Relaxed crystal structures

NbNi4As2 (P42/mnm), relaxed in r2SCAN:
{"group": "P4_2/mnm", "cell": {"a": 6.95, "c": 3.678}, "sites": [["Nb", "2a", 0, 0, 0], ["Ni", "8i", 0.1598, 0.5879, 0], ["As", "4f", 0.2826, 0.2826, 0]]}

NbNi4 (Imma), relaxed in r2SCAN:
{"group": "Imma", "cell": {"a": 3.792, "b": 5.061, "c": 12.279}, "sites": [["Nb", "4e", 0, 0.25, 0.3877], ["Ni", "4a", 0, 0, 0], ["Ni", "4e", 0, 0.25, 0.603], ["Ni", "8h", 0, 0.0171, 0.8055]]}

NbNi4 (I4/m), relaxed in r2SCAN:
{"group": "I4/m", "cell": {"a": 5.751, "c": 3.554}, "sites": [["Nb", "2a", 0, 0, 0], ["Ni", "8h", 0.1935, 0.4045, 0]]}

NbNi4Rh (F-43m), relaxed in r2SCAN:
{"group": "F-43m", "cell": {"a": 6.609}, "sites": [["Nb", "4a", 0, 0, 0], ["Ni", "16e", 0.6241, 0.6241, 0.6241], ["Rh", "4c", 0.25, 0.25, 0.25]]}

NbNi4Rh (Cm), relaxed in r2SCAN:
{"group": "Cm", "cell": {"a": 8.245, "b": 3.597, "c": 5.217, "beta": 108.81}, "sites": [["Nb", "2a", 0, 0, 0], ["Rh", "2a", 0.6614, 0, 0.8145], ["Ni", "2a", 0.327, 0, 0.643], ["Ni", "2a", -0.0059, 0, 0.4855], ["Ni", "2a", 0.6657, 0, 0.3317], ["Ni", "2a", 0.3365, 0, 0.1785]]}
